Relaxed structures: Pnnm InS(101) on P63/mmc MoTe2(0001)

1 cell of InS(101) on 6 of MoTe2(0001), with [10-1] along [1-100]; the film is strained by +2.7% and −0.6% in the plane and −0.5% along its normal. The learned potential PET-MAD placed the film on the substrate, for up to three pairs of terminations. DFT then relaxed up to 6 Å on each side of the interface, with the rest of the substrate held and the rest of the film rigid, and the same atoms of each slab alone.

The interface (32 In, 24 Mo, 32 S and 48 Te atoms), relaxed in r2SCAN+rVV10:
136
Lattice="0 6.1415 0 -10.6375 0 0 0 0 64" pbc="T T F"
Te -8.87 1.024 7.643
Te -5.324 1.024 7.643
Te -1.778 1.024 7.643
Te -7.097 4.094 7.643
Te -3.551 4.094 7.643
Te -0.005 4.094 7.643
Mo -7.099 2.048 9.432
Mo -3.553 2.048 9.432
Mo -0.007 2.048 9.432
Mo -8.871 5.119 9.432
Mo -5.326 5.119 9.432
Mo -1.78 5.119 9.432
Te -8.87 1.024 11.226
Te -5.325 1.024 11.226
Te -1.779 1.024 11.226
Te -7.098 4.094 11.226
Te -3.552 4.094 11.226
Te -0.006 4.094 11.226
Te -7.092 2.047 14.704
Te -3.546 2.047 14.704
Te 0 2.047 14.704
Te -8.865 5.118 14.704
Te -5.319 5.118 14.704
Te -1.773 5.118 14.704
Mo -8.865 1.024 16.499
Mo -5.319 1.024 16.499
Mo -1.773 1.024 16.499
Mo -7.092 4.094 16.499
Mo -3.546 4.094 16.499
Mo 0 4.094 16.499
Te -7.092 2.047 18.294
Te -3.546 2.047 18.294
Te 0 2.047 18.294
Te -8.865 5.118 18.294
Te -5.319 5.118 18.294
Te -1.773 5.118 18.294
Te -8.865 1.024 21.823
Te -5.319 1.024 21.823
Te -1.773 1.024 21.823
Te -7.092 4.094 21.823
Te -3.546 4.094 21.823
Te 0 4.094 21.823
Mo -7.092 2.047 23.619
Mo -3.546 2.047 23.619
Mo 0 2.047 23.619
Mo -8.865 5.118 23.619
Mo -5.319 5.118 23.619
Mo -1.773 5.118 23.619
Te -8.865 1.024 25.414
Te -5.319 1.024 25.414
Te -1.773 1.024 25.414
Te -7.092 4.094 25.414
Te -3.546 4.094 25.414
Te 0 4.094 25.414
Te -7.063 2.045 28.891
Te -3.527 2.046 28.881
Te -10.604 2.05 28.889
Te -8.833 5.117 28.881
Te -5.297 5.116 28.892
Te -1.756 5.121 28.889
Mo -8.83 1.012 30.683
Mo -5.291 1.023 30.686
Mo -1.751 1.036 30.673
Mo -10.608 4.107 30.673
Mo -7.068 4.093 30.686
Mo -3.529 4.083 30.682
Te -7.067 2.043 32.481
Te -3.519 2.038 32.475
Te -10.597 2.062 32.451
Te -8.839 5.109 32.476
Te -5.29 5.113 32.481
Te -1.761 5.133 32.451
S -5.079 2.889 35.635
S -7.257 5.958 35.638
S -10.487 0.028 35.719
In -10.029 2.564 35.734
S -1.851 3.098 35.721
In -2.308 5.634 35.734
In -4.932 0.44 36.069
In -7.404 3.509 36.069
In -2.282 2.806 38.248
In -10.051 5.876 38.245
S -5.086 0.063 38.627
S -1.863 0.274 38.61
S -7.247 3.132 38.627
S -10.469 3.344 38.608
In -7.511 0.595 38.944
In -4.824 3.669 38.945
In -2.226 0.139 41.174
In -10.093 3.206 41.171
S -7.211 0.422 41.51
S -5.131 3.507 41.511
S -10.435 0.69 41.585
S -1.875 3.754 41.586
In -4.784 0.979 41.921
In -7.551 4.043 41.925
In -10.093 0.521 44.124
In -2.226 3.596 44.127
S -5.131 0.823 44.464
S -1.875 1.069 44.539
S -7.211 3.879 44.463
S -10.435 4.147 44.538
In -7.551 1.359 44.878
In -4.784 4.436 44.874
In -2.226 0.911 47.08
In -10.093 3.979 47.077
S -7.211 1.195 47.416
S -5.131 4.28 47.417
S -10.435 1.462 47.491
S -1.875 4.527 47.492
In -4.784 1.752 47.827
In -7.551 4.816 47.831
In -10.093 1.294 50.03
In -2.226 4.369 50.032
S -5.131 1.596 50.37
S -1.875 1.842 50.445
S -7.211 4.652 50.369
S -10.435 4.92 50.444
In -7.551 2.132 50.784
In -4.784 5.209 50.78
In -2.163 1.664 53.01
In -10.157 4.737 53.014
S -7.169 1.974 53.344
S -10.392 2.209 53.347
S -5.156 5.044 53.34
S -1.93 5.276 53.346
In -4.707 2.5 53.724
In -7.616 5.576 53.732
In -10.295 1.811 55.944
In -2.039 4.887 55.94
In -7.634 2.697 56.098
In -4.702 5.769 56.095
S -5.176 2.171 56.24
S -7.157 5.239 56.246
S -1.957 2.456 56.371
S -10.372 5.519 56.365

The strained slab of Pnnm InS(101) alone (32 In and 32 S atoms), relaxed in r2SCAN+rVV10:
64
Lattice="0 6.1415 0 -10.6375 0 0 0 0 34.56" pbc="T T F"
S -5.058 2.9 6.921
S -7.27 5.969 6.924
S -10.505 0.107 6.998
S -1.824 3.179 7.001
In -10.016 2.63 7.195
In -2.313 5.701 7.195
In -4.962 0.464 7.338
In -7.365 3.532 7.337
In -2.313 2.814 9.504
In -10.013 5.884 9.501
S -5.072 0.069 9.934
S -1.834 0.288 9.91
S -7.252 3.137 9.933
S -10.49 3.358 9.909
In -7.487 0.605 10.236
In -4.839 3.679 10.236
In -2.223 0.134 12.476
In -10.09 3.201 12.473
S -7.208 0.417 12.812
S -5.128 3.502 12.813
S -10.433 0.685 12.887
S -1.872 3.749 12.888
In -4.781 0.974 13.223
In -7.549 4.038 13.227
In -10.09 0.516 15.426
In -2.223 3.591 15.429
S -5.128 0.818 15.766
S -1.872 1.064 15.841
S -7.208 3.874 15.765
S -10.433 4.142 15.84
In -7.549 1.354 16.18
In -4.781 4.431 16.176
In -2.223 0.906 18.382
In -10.09 3.974 18.379
S -7.208 1.19 18.718
S -5.128 4.275 18.719
S -10.433 1.458 18.793
S -1.872 4.522 18.794
In -4.781 1.747 19.129
In -7.549 4.811 19.133
In -10.09 1.289 21.332
In -2.223 4.364 21.334
S -5.128 1.591 21.672
S -1.872 1.837 21.747
S -7.208 4.647 21.671
S -10.433 4.915 21.746
In -7.549 2.127 22.086
In -4.781 5.204 22.082
In -2.16 1.659 24.312
In -10.154 4.732 24.316
S -7.166 1.969 24.646
S -10.389 2.204 24.649
S -5.153 5.039 24.643
S -1.927 5.271 24.648
In -4.704 2.495 25.026
In -7.613 5.571 25.034
In -10.292 1.806 27.246
In -2.036 4.882 27.242
In -7.632 2.692 27.4
In -4.699 5.764 27.397
S -5.173 2.166 27.542
S -7.154 5.234 27.548
S -1.954 2.451 27.673
S -10.369 5.514 27.668
